Relaxed structures: amorphous SiO2/HfO2 with an oxide layer of 50% Li and 50% Nd

Each slab has the added oxide between SiO2 below and HfO2 above. Learned potentials melted, quenched and relaxed it. DFT then relaxed only its middle, for up to 12 steps.

A slab (Hf24Li4Nd4O104Si24), relaxed in r2SCAN:
160
Lattice="10.5 0 0 0 10.5 0 0 0 28" pbc="T T F"
O 0.8 4.905 5.133
O 2.121 7.28 5.117
O 3.674 9.359 5.422
O 4.831 1.484 5.526
O 0.813 2.128 5.478
O 10.127 7.461 5.488
O 3.021 3.514 5.594
Si 0.868 6.426 5.7
O 6.137 9.443 5.757
Si 1.425 3.586 5.881
O 0.05 10.174 5.891
Si 4.831 10.38 6
Si 3.241 7.932 6.089
Si 4.372 2.923 6.282
O 5.405 4.219 6.267
O 4.287 6.705 6.273
Si 9.913 8.779 6.441
O 6.742 6.724 6.509
Si 0.687 0.964 6.628
O 8.355 8.876 6.671
Si 6.857 8.357 6.753
Si 5.452 5.758 6.88
O 1.055 6.288 7.319
O 2.126 0.716 7.371
O 1.073 3.748 7.457
O 2.691 8.242 7.606
O 4.603 10.493 7.593
O 4.023 2.496 7.825
O 10.264 1.556 7.852
O 0.096 8.623 7.904
Si 3.498 0.993 8.223
Si 1.317 7.613 8.209
O 6.269 8.581 8.239
O 5.309 5.519 8.487
Si 0.381 2.865 8.611
O 9.738 3.756 9.294
O 1.51 2.595 9.739
O 3.534 0.799 9.799
O 1.244 7.207 9.767
Si 6.597 8.905 9.789
O 7.674 10.128 9.863
Si 4.646 5.316 9.96
O 3.745 3.997 10.184
O 3.8 6.658 10.25
O 8.138 2.261 10.514
O 7.15 7.563 10.539
O 2.699 8.982 10.637
O 5.26 9.388 10.563
Si 8.996 3.64 10.727
Si 2.261 3.62 10.786
O 8.333 5.174 10.818
Si 2.491 7.391 10.786
Si 3.835 10.078 10.803
Si 8.04 0.721 11.008
O 1.488 4.944 11.139
O 5.795 5.298 11.12
Si 7.149 6.174 11.39
O 9.374 0.197 11.786
O 6.829 0.715 12.045
O 2.402 2.659 12.138
O 9.817 3.576 12.092
O 3.59 0.207 12.273
O 2.141 7.167 12.352
Nd 10.358 5.886 12.505
O 4.969 2.387 12.726
Si 3.483 1.727 12.896
O 7.39 6.349 12.968
Li 0.41 2.392 13.071
O 9.734 8.266 13.086
Si 9.688 9.873 13.162
Si 6.175 1.427 13.316
O 0.557 0.035 13.781
Si 2.697 6.709 13.858
O 4.265 6.358 14.016
Li 2.397 9.92 13.96
O 5.651 0.215 14.24
Nd 5.994 4.639 14.244
O 1.662 5.474 14.157
O 7.058 2.306 14.341
O 3.018 1.372 14.385
O 8.638 10.267 14.391
O 9.61 5.671 14.744
O 2.519 8.05 14.777
O 0.148 2.637 15.006
O 4.357 3.577 15.109
Nd 8.489 7.697 15.129
Hf 10.494 0.72 15.642
Hf 6.992 0.367 15.735
Hf 0.507 4.558 15.66
Nd 4.619 7.799 16.002
O 6.662 8.929 15.982
Hf 3.645 2.2 16.146
Li 1.227 8.107 16.211
O 6.01 5.821 16.254
O 1.811 0.529 16.506
O 9.993 9.199 16.468
O 2.115 3.488 16.603
O 8.767 1.21 16.743
O 5.369 0.918 16.845
O 1.359 6.049 16.93
O 9.437 4.148 17.232
O 8.514 7.166 17.451
O 5.208 3.319 17.729
O 2.373 8.539 17.669
Hf 5.512 5.23 18.103
O 4.457 7.014 18.126
Hf 9.062 2.438 18.315
O 3.25 1.831 18.363
Hf 9.278 8.854 18.407
Hf 2.179 10.426 18.376
Hf 9.272 5.729 18.52
O 0.472 1.993 18.573
Hf 1.966 3.374 18.574
Hf 2.108 6.774 18.602
Hf 5.405 1.573 18.777
Li 5.631 8.737 18.884
O 7.31 1.903 18.99
O 3.474 4.876 18.997
O 7.379 5.042 19.02
O 0.109 7.264 18.97
O 7.513 9.614 18.986
O 0.553 4.766 19.137
O 0.355 9.956 19.093
O 4.128 10.155 19.09
O 2.127 3.29 20.675
O 5.624 3.292 20.677
O 9.125 3.287 20.679
O 2.126 8.539 20.691
O 5.624 8.54 20.691
O 9.125 8.536 20.689
O 2.126 0.565 20.878
O 5.629 0.565 20.88
O 9.126 0.559 20.883
O 2.125 5.817 20.876
O 5.631 5.817 20.881
O 9.128 5.815 20.876
Hf 0.376 4.702 21.161
Hf 3.877 4.705 21.161
Hf 7.378 4.702 21.164
Hf 7.375 9.95 21.176
Hf 0.378 9.95 21.174
Hf 3.876 9.952 21.174
Hf 2.127 2.041 22.26
Hf 5.627 2.04 22.262
Hf 9.127 2.036 22.263
Hf 2.127 7.283 22.27
Hf 5.628 7.285 22.272
Hf 9.128 7.283 22.27
O 0.379 3.331 22.632
O 3.873 3.333 22.632
O 7.373 3.329 22.634
O 0.377 8.578 22.646
O 3.875 8.578 22.646
O 7.372 8.577 22.648
O 0.377 0.892 22.693
O 3.877 0.893 22.691
O 7.377 0.891 22.696
O 0.376 6.136 22.692
O 3.877 6.138 22.69
O 7.382 6.136 22.695

A slab (Hf24Li4Nd4O104Si24), relaxed in r2SCAN:
160
Lattice="10.5 0 0 0 10.5 0 0 0 29" pbc="T T F"
O 8.537 1.519 5.486
O 7.627 9.33 5.522
O 7.318 6.586 5.588
O 9.685 7.836 5.718
O 0.241 3.421 5.829
O 8.149 4.062 5.761
O 1.026 5.926 5.992
Si 9.214 2.897 6.145
O 5.529 4.662 6.133
Si 7.677 0.293 6.217
Si 8.112 7.9 6.152
Si 7.079 5.138 6.323
O 2.837 4.144 6.38
Si 1.261 4.443 6.63
Si 0.442 7.311 6.571
O 6.146 0.677 6.65
O 1.574 8.473 6.837
Si 4.309 4.074 7.059
O 4.557 2.524 7.371
O 8.451 0.153 7.635
O 9.367 2.627 7.743
O 7.882 7.853 7.773
O 7.405 5.312 7.914
Si 5.653 1.527 7.97
O 10.353 6.924 8.022
O 3.285 7.091 8.134
O 0.984 4.418 8.25
Si 2.449 8.462 8.22
Si 8.473 1.536 8.503
O 4.376 4.827 8.493
O 7.002 2.208 8.573
O 3.362 9.729 8.568
Si 7.291 6.694 8.762
O 5.745 7.101 8.911
Si 4.351 6.326 9.069
O 5.022 0.985 9.32
Si 0.172 7.349 9.544
O 1.474 8.322 9.524
Si 0.819 4.458 9.883
O 9.036 1.216 9.957
Si 4.077 10.334 9.955
O 9.495 8.231 10.18
O 0.406 5.974 10.334
O 7.705 6.366 10.27
Li 6.086 2.998 10.443
O 10.189 3.468 10.458
O 2.205 4.135 10.621
O 4.011 6.066 10.612
O 5.236 9.425 10.678
O 3.101 0.377 11.077
Si 9.314 2.29 11.163
Si 3.534 4.693 11.401
O 7.78 2.876 11.477
O 4.516 3.407 11.455
Si 9.142 8.533 11.728
Si 7.24 6.531 11.827
O 7.811 9.502 11.756
Li 1.682 9.827 11.89
Si 6.192 9.231 11.977
O 6.11 7.62 12.204
O 9.949 1.563 12.414
O 6.757 5.129 12.375
O 8.639 7.125 12.483
O 10.41 9.108 12.467
Si 7.495 3.74 12.874
O 3.231 5.309 12.859
Nd 3.966 1.663 12.978
O 5.762 10.207 13.209
O 8.862 4.135 13.536
O 2.202 10.327 13.649
O 6.361 2.973 13.732
Li 9.116 5.905 13.965
Nd 9.967 0.124 14.108
O 2.735 3.121 14.164
Si 3.07 4.699 14.369
Li 10.314 3.795 14.608
O 1.908 5.59 15.063
Si 2.679 9.799 15.079
O 4.478 4.819 15.216
Hf 6.159 10.288 15.299
O 7.995 0.766 15.37
O 0.047 2.045 15.425
O 4.234 9.466 15.39
O 5.026 1.564 15.496
Hf 5.769 3.382 15.679
O 9.791 5.486 15.675
O 9.863 8.351 15.707
O 2.001 8.475 15.682
O 7.007 8.581 15.683
O 2.39 0.673 15.989
Hf 0.777 6.874 16.103
O 7.69 3.435 16.426
Si 1.228 1.709 16.465
Hf 8.839 1.579 17.084
Hf 8.379 8.232 17.056
O 1.959 2.851 17.337
Hf 8.759 4.905 17.322
O 7.245 6.437 17.345
Nd 4.013 8.121 17.42
O 0.35 0.737 17.496
O 5.697 10.158 17.552
O 5.259 3.224 17.659
O 9.869 3.271 17.846
O 2.079 6.734 17.801
O 8.474 10.148 17.752
Nd 3.957 1.306 17.878
O 9.912 6.728 17.872
O 2.754 9.645 18.382
O 7.65 1.731 18.718
Hf 6.893 10.308 19.14
Hf 0.893 2.954 19.22
O 7.806 4.75 19.196
O 7.668 8.341 19.176
Hf 6.384 3.281 19.314
Hf 6.612 6.589 19.338
Hf 0.836 6.721 19.295
Hf 1.168 10.354 19.305
O 2.332 1.516 19.517
O 5.09 7.952 19.476
O 5.387 1.375 19.775
O 0.331 4.865 19.783
O 5.285 4.986 19.804
O 0.221 8.547 19.777
O 10.306 1.41 19.86
O 1.225 3.154 21.431
O 6.472 3.159 21.41
O 1.223 6.659 21.434
O 6.47 6.663 21.413
O 1.224 10.161 21.432
O 6.47 10.17 21.409
O 3.943 3.161 21.614
O 9.197 3.156 21.618
O 3.941 6.663 21.61
O 9.198 6.66 21.621
O 3.941 10.162 21.612
O 9.197 10.158 21.616
Hf 5.06 1.412 21.893
Hf 10.315 1.407 21.913
Hf 5.059 4.912 21.894
Hf 10.312 4.907 21.916
Hf 5.058 8.414 21.892
Hf 10.313 8.41 21.915
Hf 2.479 3.158 23.013
Hf 7.72 3.157 22.999
Hf 2.48 6.66 23.013
Hf 7.721 6.66 23
Hf 2.479 10.16 23.014
Hf 7.721 10.161 22.997
O 1.184 1.412 23.39
O 3.629 1.409 23.43
O 6.428 1.416 23.369
O 8.87 1.407 23.432
O 1.183 4.909 23.39
O 3.627 4.912 23.428
O 6.427 4.914 23.367
O 8.867 4.907 23.431
O 1.184 8.411 23.39
O 3.628 8.41 23.429
O 6.428 8.419 23.363
O 8.868 8.411 23.433

A slab (Hf24Li4Nd4O104Si24), relaxed in r2SCAN:
160
Lattice="10.5 0 0 0 10.5 0 0 0 28" pbc="T T F"
O 0.289 7.352 5.119
O 8.168 8.371 5.118
O 5.524 9.154 5.249
O 7.539 0.433 5.278
O 8.546 5.795 5.327
O 2.95 8.216 5.324
O 7.878 3.098 5.653
Si 9.219 7.242 5.652
Si 7.068 9.426 5.719
O 3.415 0.221 5.98
O 9.895 1.526 6.046
O 10.325 4.081 6.024
Si 1.636 7.568 6.046
Si 4.06 9.236 5.979
Si 8.732 4.411 6.146
Si 8.265 1.59 6.155
O 1.94 2.366 6.173
Si 0.412 2.685 6.589
O 2.099 6.208 6.818
Si 2.875 1.327 7.024
O 1.203 8.597 7.235
O 9.375 7.399 7.27
O 7.112 9.356 7.351
O 4.313 8.902 7.53
O 7.849 1.303 7.733
O 4.19 2.051 7.669
O 8.316 4.594 7.69
Si 10.303 8.498 8.033
O 9.588 9.929 7.983
O 1.874 0.763 8.214
O 0.317 2.795 8.218
O 5.764 4.244 8.219
O 3.12 4.274 8.244
Si 2.657 5.803 8.293
Si 8.041 10.284 8.319
Si 4.426 3.384 8.572
O 3.954 6.67 8.749
Si 7.232 4.382 8.9
Si 4.417 8.234 9
Si 0.978 1.601 9.338
O 1.464 5.884 9.447
O 5.914 8.098 9.613
O 10.329 8.057 9.555
O 7.543 2.939 9.665
O 7.741 9.954 9.86
O 3.597 9.201 10.034
O 9.899 1.504 10.075
O 4.586 2.943 10.099
O 7.174 5.379 10.152
O 1.95 2.505 10.36
Si 0.718 6.997 10.373
O 1.211 10.481 10.403
Si 8.583 2.281 10.665
Si 6.86 8.807 10.714
Li 1.446 4.313 10.904
O 1.746 7.926 11.127
Si 2.347 9.461 11.06
Si 3.413 2.701 11.214
O 8.121 7.935 11.313
O 10.194 6.283 11.379
O 9.112 3.551 11.584
O 7.951 1.28 11.754
Nd 9.819 10.253 11.773
O 3.23 4.177 11.867
O 6.103 9.422 11.937
O 3.908 1.473 12.086
Nd 6.969 4.632 12.246
Si 9.124 7.12 12.322
O 2.305 9.815 12.629
O 0.817 4.168 12.736
Si 10.068 3.221 12.906
O 10.475 1.623 13.038
O 9.955 8.274 13.099
Nd 5.882 0.733 13.194
O 8.369 6.061 13.256
O 2.812 6.773 13.36
Li 2.885 0.899 13.631
O 5.823 3.138 13.658
Hf 2.502 4.938 13.706
O 9.159 3.375 14.227
Nd 1.522 8.276 14.271
O 3.186 2.96 14.363
O 4.385 0.322 14.829
Si 4.688 3.435 14.785
Li 9.459 5.271 14.798
O 8.203 0.371 14.919
O 4.404 5.083 14.908
Hf 9.851 1.474 15.11
O 1.081 5.431 15.129
O 0.925 0.156 15.181
Li 2.118 2.617 15.765
O 5.074 3.112 16.319
O 0.065 2.967 16.442
O 1.356 8.133 16.607
Hf 4.652 0.225 16.759
O 9.376 5.677 16.824
O 6.029 9.303 16.752
Hf 7.76 10.23 16.845
O 6.452 1.287 16.877
O 2.669 1.379 16.955
O 2.719 4.186 17.01
Hf 0.812 4.838 17.039
O 6.629 5.391 16.957
O 9.76 0.686 17.058
Hf 4.651 5.104 17.061
O 8.843 8.619 17.193
Hf 1.278 10.297 17.219
O 3.235 9.508 17.642
Si 8.038 5.251 17.682
O 8.147 3.674 18.178
O 4.036 6.558 18.254
Hf 9.847 2.248 18.41
Hf 6.253 2.492 18.415
Hf 9.889 7.579 18.382
Hf 2.531 7.83 18.39
Hf 2.829 2.685 18.483
O 1.033 6.284 18.617
O 0.904 3.613 18.728
O 4.678 3.849 18.695
O 4.58 1.255 18.782
O 1.055 1.106 18.88
O 7.998 1.12 18.862
O 8.226 6.29 18.91
O 0.793 8.981 18.851
O 2.77 2.273 20.518
O 6.266 2.27 20.517
O 9.77 2.268 20.516
O 2.762 7.522 20.512
O 6.269 7.519 20.514
O 9.771 7.519 20.514
O 2.768 4.995 20.707
O 6.269 4.993 20.708
O 9.769 4.99 20.703
O 2.769 10.247 20.709
O 6.269 10.243 20.706
O 9.769 10.243 20.705
Hf 1.02 0.863 20.999
Hf 4.52 0.864 21
Hf 8.02 0.861 20.999
Hf 1.018 6.113 20.996
Hf 4.519 6.111 20.996
Hf 8.02 6.11 20.997
Hf 2.768 3.528 22.101
Hf 6.268 3.526 22.099
Hf 9.769 3.526 22.098
Hf 2.767 8.776 22.097
Hf 6.268 8.776 22.096
Hf 9.769 8.775 22.097
O 1.019 2.235 22.472
O 4.519 2.236 22.473
O 8.018 2.234 22.468
O 1.016 4.677 22.525
O 4.518 4.678 22.526
O 8.02 4.677 22.526
O 1.018 7.484 22.47
O 4.515 7.486 22.463
O 8.02 7.484 22.466
O 1.018 9.927 22.526
O 4.519 9.926 22.526
O 8.018 9.925 22.525

A slab (Hf24Li4Nd4O104Si24), relaxed in r2SCAN:
160
Lattice="10.5 0 0 0 10.5 0 0 0 29" pbc="T T F"
O 8.62 4.161 5.441
O 5.714 4.137 5.633
O 0.747 5.16 5.599
O 2.702 7.331 5.726
O 5.277 7.773 5.912
O 7.341 6.293 6.05
O 3.892 2.138 6.061
Si 7.195 4.681 6.111
O 3.81 9.864 6.238
Si 10.064 4.243 6.26
O 3.202 4.806 6.349
Si 2.022 5.938 6.315
Si 4.367 3.67 6.483
Si 3.845 8.242 6.48
O 0.061 2.708 6.609
O 7.486 8.92 6.698
Si 6.628 7.547 6.766
O 9.301 0.423 6.879
Si 3.911 0.792 7.019
Si 8.727 9.537 7.53
O 7.202 4.192 7.649
O 9.757 8.275 7.612
Si 9.943 1.676 7.734
O 9.688 4.899 7.712
O 1.394 6.51 7.698
O 2.667 0.768 8.029
O 5.21 1.019 8.014
O 4.679 3.568 8.073
O 3.847 7.892 8.084
O 6.277 7.185 8.333
Si 0.535 7.675 8.418
Si 8.517 4.153 8.569
O 8.979 2.593 8.685
O 1.433 8.998 8.662
O 0.371 0.977 8.865
Si 5.148 2.332 9.001
O 8.257 10.079 8.98
Si 1.675 0.043 9.066
Si 4.896 7.31 9.191
O 0.085 6.892 9.741
O 6.581 2.687 9.769
O 8.396 5.082 9.842
O 4.612 5.938 9.951
O 4.216 1.937 10.295
O 4.393 8.418 10.394
O 2.343 10.277 10.514
Si 8.256 10.053 10.594
O 2.199 5.284 10.795
Si 0.978 6.352 10.976
O 8.232 1.084 11.13
Si 2.953 8.874 11.116
Si 7.31 2.429 11.235
Si 3.766 5.419 11.248
O 9.365 9.029 11.239
O 1.823 7.728 11.325
O 7.033 9.141 11.292
Si 8.72 5.218 11.415
O 4.45 4.045 11.627
Si 4.495 2.458 11.847
O 8.152 3.712 11.848
O 10.314 5.487 11.779
O 7.983 6.6 11.855
Li 5.379 9.543 12.034
O 6.064 2.051 12.221
Si 8.212 8.197 12.156
O 3.893 6.324 12.586
O 3.495 9.333 12.587
O 3.658 1.99 13.1
O 1.483 0.455 13.494
O 8.216 8.542 13.665
Si 2.374 9.704 13.803
Si 3.691 5.723 14.12
O 1.441 8.447 14.175
Nd 1.408 2.507 14.336
O 2.412 4.772 14.302
O 5.03 4.866 14.514
O 8.184 4.462 15.028
O 9.496 1.51 15.098
O 3.399 9.812 15.102
O 6.184 10.032 15.07
Nd 4.832 1.51 15.215
O 3.558 6.986 15.177
Nd 8.608 9.838 15.506
Hf 5.031 8.502 15.557
Hf 6.49 4.995 15.857
O 6.395 7.077 15.866
O 2.918 2.41 15.971
Hf 9.069 3.096 16.137
O 0.389 3.778 16.181
O 10.088 8.111 16.156
Hf 1.541 8.3 16.168
O 6.439 2.872 16.329
Nd 2.436 4.665 16.765
O 1.388 9.946 17.224
O 1.295 6.676 17.42
O 5.095 5.382 17.496
O 4.801 8.51 17.466
O 8.029 0.355 17.587
O 7.93 5.666 17.561
O 4.92 0.813 17.688
O 8.074 8.226 17.816
Li 3.195 1.725 17.918
Hf 9.734 7.002 17.901
Hf 6.678 1.781 18.134
O 8.587 2.988 18.124
Hf 6.345 7.19 18.11
O 3.095 3.453 18.637
O 10.207 8.484 19.149
Hf 4.558 9.801 19.203
Hf 1.248 9.975 19.236
O 6.299 3.349 19.334
Hf 8.063 4.538 19.293
Hf 4.581 4.571 19.314
Li 2.01 7.092 19.252
O 2.867 8.72 19.28
Hf 8.283 9.738 19.268
O 9.746 5.715 19.543
O 6.294 8.651 19.493
O 2.903 0.719 19.686
O 6.474 5.897 19.733
O 9.969 0.493 19.75
O 6.62 0.605 19.785
O 3.199 5.891 19.787
Li 1.701 3.344 20.013
O 1.237 4.624 21.388
O 4.736 4.629 21.386
O 8.244 4.624 21.388
O 1.241 9.873 21.396
O 4.739 9.877 21.394
O 8.248 9.872 21.397
O 1.236 1.901 21.591
O 4.738 1.903 21.585
O 8.241 1.899 21.59
O 1.239 7.151 21.589
O 4.74 7.155 21.581
O 8.241 7.152 21.586
Hf 2.987 0.789 21.878
Hf 6.488 0.79 21.878
Hf 9.99 0.787 21.882
Hf 2.99 6.041 21.87
Hf 6.489 6.042 21.869
Hf 9.99 6.039 21.874
Hf 1.237 3.378 22.976
Hf 4.737 3.379 22.97
Hf 8.238 3.376 22.974
Hf 1.24 8.624 22.98
Hf 4.742 8.625 22.976
Hf 8.243 8.623 22.979
O 2.987 4.674 23.345
O 6.486 4.672 23.34
O 9.988 4.672 23.35
O 6.491 9.921 23.35
O 2.988 2.233 23.401
O 6.486 2.232 23.398
O 9.986 2.231 23.404
O 2.993 7.478 23.398
O 6.49 7.479 23.397
O 9.989 7.477 23.402
O 2.988 9.921 23.352
O 9.993 9.919 23.359

A slab (Hf24Li4Nd4O104Si24), relaxed in r2SCAN:
160
Lattice="10.5 0 0 0 10.5 0 0 0 28" pbc="T T F"
O 6.755 5.609 5.072
O 3.919 6.022 5.062
O 9.316 6.219 5.08
O 10.026 8.776 5.078
O 8.464 3.611 5.246
O 1.366 6.71 5.245
O 8.96 0.891 5.461
Si 8.218 5.173 5.646
Si 10.4 7.28 5.646
Si 5.292 5.45 5.746
O 2.693 2.35 5.759
O 5.055 3.831 5.813
O 0.951 0.298 5.926
Si 9.948 10.167 5.929
Si 2.692 6.386 6.096
Si 8.991 2.382 6.165
Si 4.161 2.634 6.431
O 0.071 2.704 6.438
O 4.995 1.237 6.454
Si 1.38 1.749 6.524
O 3.12 7.67 6.99
O 5.401 6.365 7.112
O 5.299 9.043 7.065
O 2.547 5.173 7.19
O 8.339 5.241 7.264
O 10.437 7.407 7.277
O 9.418 9.768 7.427
O 8.08 2.36 7.519
Si 5.199 0.071 7.58
Si 4.609 7.704 7.648
O 3.86 3.095 7.953
O 1.715 1.569 8.088
O 6.625 0.3 8.287
Si 9.597 8.398 8.277
Si 3.162 4.442 8.517
O 8.208 7.57 8.546
O 3.906 0.121 8.558
Li 5.918 4.339 8.577
Si 8.342 5.941 8.705
Si 7.341 1.652 8.773
O 4.401 7.752 9.244
Si 2.829 1.107 9.271
O 6.111 2.601 9.268
O 4.316 5.217 9.296
O 1.781 4.271 9.36
O 9.77 5.483 9.353
O 7.163 5.297 9.617
O 10.268 8.788 9.697
O 8.226 1.335 10.03
Si 0.324 4.474 10.107
O 3.69 2.217 10.165
O 2.167 0.137 10.33
O 10.153 3.026 10.295
Si 4.209 6.547 10.313
Si 5.223 2.47 10.707
Si 9.325 1.88 11.126
Si 6.567 5.278 11.187
O 2.92 6.295 11.187
O 5.551 6.556 11.179
O 10.181 0.54 11.287
O 5.642 3.946 11.312
Si 10.221 9.415 11.273
O 0.636 5.168 11.53
O 5.668 1.403 11.778
Si 2.54 10.073 11.839
O 8.918 8.789 11.983
O 3.876 9.201 12.028
O 1.161 9.168 12.053
O 2.808 3.751 12.246
Si 2.12 5.259 12.232
O 7.627 5.548 12.311
Nd 6.38 9.586 12.265
O 8.611 2.425 12.447
Li 9.101 6.962 12.609
O 2.747 0.956 12.726
Si 2.361 2.466 13.196
O 0.781 2.507 13.252
Li 4.054 7.823 13.411
O 2.068 5.909 13.648
O 6.108 7.792 13.62
O 6.911 0.147 14.034
Nd 6.281 2.403 14.111
Hf 6.728 6.052 14.223
Hf 9.627 2.738 14.311
O 5.251 4.749 14.286
O 8.765 6.911 14.439
O 3.112 2.736 14.655
O 8.002 3.984 14.679
O 9.376 1.031 15.12
O 3.9 7.382 15.221
Nd 8.511 9.304 15.308
Li 0.608 0.382 15.482
O 0.057 4.067 15.499
Nd 3.228 5.283 15.481
Hf 9.255 5.522 15.811
O 3.599 10.463 15.778
O 0.24 9.202 15.913
O 7.168 6.026 16.243
O 5.721 1.928 16.31
Hf 3.175 1.714 16.425
Hf 4.122 8.744 16.519
O 1.269 1.549 16.847
O 0.162 6.531 16.784
O 6.137 8.825 16.872
O 4.884 5.17 17.449
O 2.285 4.891 17.72
Hf 0.594 8.525 17.714
O 2.6 8.466 17.662
O 8.848 8.756 17.673
O 8.87 4.855 17.823
O 8.432 1.652 17.914
Hf 6.874 5.251 18.031
Hf 6.485 1.722 18.1
O 3.835 2.475 18.138
Hf 10.381 1.559 18.401
Hf 0.339 5.217 18.4
Hf 7.149 8.713 18.53
Hf 3.814 4.303 18.795
O 0.565 10.295 18.921
O 6.209 3.518 18.985
O 6.537 6.874 19.047
O 6.295 10.459 19.022
O 0.663 3.281 19.056
O 0.772 6.942 19.144
O 4.73 1.614 20.685
O 9.98 1.619 20.682
O 4.734 5.114 20.685
O 9.983 5.12 20.684
O 4.736 8.62 20.688
O 9.987 8.612 20.686
O 2.005 1.613 20.878
O 7.255 1.615 20.882
O 2.009 5.114 20.88
O 7.259 5.115 20.879
O 2.014 8.613 20.879
O 7.261 8.613 20.881
Hf 0.891 3.364 21.166
Hf 6.14 3.365 21.169
Hf 0.893 6.865 21.169
Hf 6.144 6.864 21.169
Hf 0.894 10.362 21.165
Hf 6.142 10.363 21.17
Hf 3.476 1.613 22.267
Hf 8.726 1.615 22.267
Hf 3.476 5.112 22.269
Hf 8.728 5.115 22.268
Hf 3.48 8.613 22.27
Hf 8.73 8.613 22.269
O 4.768 3.364 22.637
O 10.018 3.367 22.635
O 4.771 6.862 22.638
O 10.022 6.864 22.641
O 4.771 10.365 22.643
O 10.02 10.366 22.633
O 2.327 3.362 22.695
O 7.578 3.366 22.696
O 2.33 6.864 22.699
O 7.581 6.864 22.698
O 2.329 10.362 22.695
O 7.58 10.363 22.696

A slab (Hf24Li4Nd4O104Si24), relaxed in r2SCAN:
160
Lattice="10.5 0 0 0 10.5 0 0 0 28" pbc="T T F"
O 10.09 9.16 5.012
O 9.346 1.275 5.096
O 10.116 6.56 5.081
O 9.196 4.045 5.228
O 2.081 8.043 5.321
Si 0.441 7.893 5.593
O 7.469 5.895 5.762
Si 9.2 10.285 5.788
Si 9.087 5.543 5.873
O 4.703 9.292 5.912
O 7.614 9.796 5.884
Si 9.341 2.633 6.017
O 5.853 1.203 6.078
O 4.55 5.86 6.068
Si 3.198 8.731 6.394
Si 6.062 10.117 6.423
O 5.995 3.833 6.539
Si 6.083 5.442 6.535
O 0.166 2.857 6.919
Si 6.465 2.39 7.021
O 8.076 2.392 6.996
O 2.293 9.936 6.988
O 0.282 7.858 7.235
O 10.027 10.475 7.193
O 1.754 5.787 7.336
Si 3.392 6.002 7.27
O 9.614 5.577 7.449
O 3.493 7.612 7.546
Si 1.002 10.329 7.887
O 6.267 6.156 7.978
Si 0.398 6.431 8.045
O 6.15 9.936 8.04
O 3.85 4.76 8.239
O 1.461 1.271 8.469
O 6.029 2.026 8.539
Si 0.568 2.601 8.461
Si 6.274 0.546 9.195
O 9.699 2.121 9.238
O 0.952 9.275 9.175
O 1.184 3.678 9.479
Si 6.43 6.689 9.503
O 0.506 6.829 9.587
O 7.801 0.33 9.71
Si 3.907 5.317 9.849
O 5.74 8.137 9.762
O 2.894 6.569 10.012
O 7.941 6.709 9.988
Si 1.927 8.047 10.001
O 3.247 9.038 10.024
Li 2.68 2.575 10.088
O 5.221 0.169 10.341
O 5.432 5.657 10.298
Si 8.883 1.367 10.394
Si 4.737 9.102 10.602
Nd 9.129 8.617 10.739
O 3.601 4.086 10.89
O 8.068 2.593 11.066
O 9.657 0.424 11.413
O 1.305 8.249 11.504
Nd 0.076 4.532 11.57
Li 7.9 6.367 12.055
O 5.834 3.294 12.212
O 9.781 6.847 12.155
O 7.433 8.22 12.217
O 4.832 8.801 12.174
Si 7.444 3.216 12.436
Si 4.289 3.755 12.389
O 8.341 4.575 12.617
Si 0.741 7.296 12.687
O 3.282 2.537 12.771
O 1.419 5.852 12.994
O 0.656 2.847 13.12
Si 6.149 8.536 13.138
Li 9.681 1.28 13.172
O 4.248 5.053 13.346
O 7.887 2.286 13.677
Si 2.016 2.256 13.827
O 5.715 7.21 14.009
O 0.831 8.178 14.021
O 6.469 9.83 14.016
O 1.922 0.621 14.172
Si 5.177 5.772 14.539
O 9.408 0.198 14.746
O 6.402 4.798 14.855
Hf 7.236 0.785 15.099
Nd 8.658 4.334 15.211
Hf 0.589 9.917 15.202
O 2.528 2.775 15.257
O 5.312 1.499 15.404
Nd 1.809 6.404 15.433
O 4.121 5.955 15.797
Li 5.796 3.281 15.85
Hf 3.51 1.079 16.054
O 7.802 2.604 16.342
O 3.825 9.595 16.303
O 0.334 4.966 16.364
O 0.732 8.27 16.518
O 7.398 10.3 16.737
O 1.208 0.347 16.88
O 4.671 3.689 17.251
O 7.981 5.061 17.261
O 2.242 6.377 17.821
O 3.779 1.064 18.044
Hf 4.165 5.564 17.95
O 1.123 2.8 18.12
O 4.938 7.335 18.147
O 7.998 8.08 18.181
Hf 4.417 9.229 18.155
Hf 7.917 3.107 18.297
Hf 0.89 4.74 18.311
Hf 0.938 8.137 18.438
O 9.193 1.437 18.479
Hf 7.938 10.098 18.534
Hf 0.616 1.049 18.624
O 6.513 1.751 18.742
Hf 8.256 6.3 18.744
O 10.225 6.6 18.71
Hf 4.752 2.589 18.866
O 2.614 9.181 19.088
O 10.051 9.56 19.071
O 9.543 4.213 19.167
O 2.965 4.29 19.152
O 6.27 4.316 19.185
O 6.102 9.655 19.193
O 1.003 0.439 20.79
O 4.514 0.434 20.794
O 8.014 0.438 20.792
O 0.998 5.687 20.787
O 4.514 5.683 20.789
O 8.002 5.689 20.79
O 1.003 3.163 20.981
O 4.506 3.157 20.979
O 8.004 3.162 20.983
O 1.009 8.413 20.977
O 4.511 8.41 20.982
O 8.01 8.412 20.987
Hf 2.755 4.277 21.268
Hf 6.255 4.28 21.273
Hf 9.752 4.281 21.271
Hf 2.76 9.529 21.274
Hf 6.262 9.529 21.276
Hf 9.759 9.533 21.274
Hf 1.004 1.696 22.372
Hf 4.507 1.696 22.373
Hf 8.006 1.696 22.373
Hf 1.005 6.947 22.367
Hf 4.508 6.943 22.371
Hf 8.008 6.943 22.375
O 2.756 0.404 22.741
O 6.263 0.405 22.745
O 9.759 0.405 22.748
O 2.756 5.654 22.733
O 6.257 5.654 22.746
O 9.753 5.655 22.743
O 2.755 2.845 22.799
O 6.252 2.847 22.802
O 9.754 2.848 22.8
O 2.756 8.094 22.799
O 6.256 8.095 22.804
O 9.762 8.096 22.8
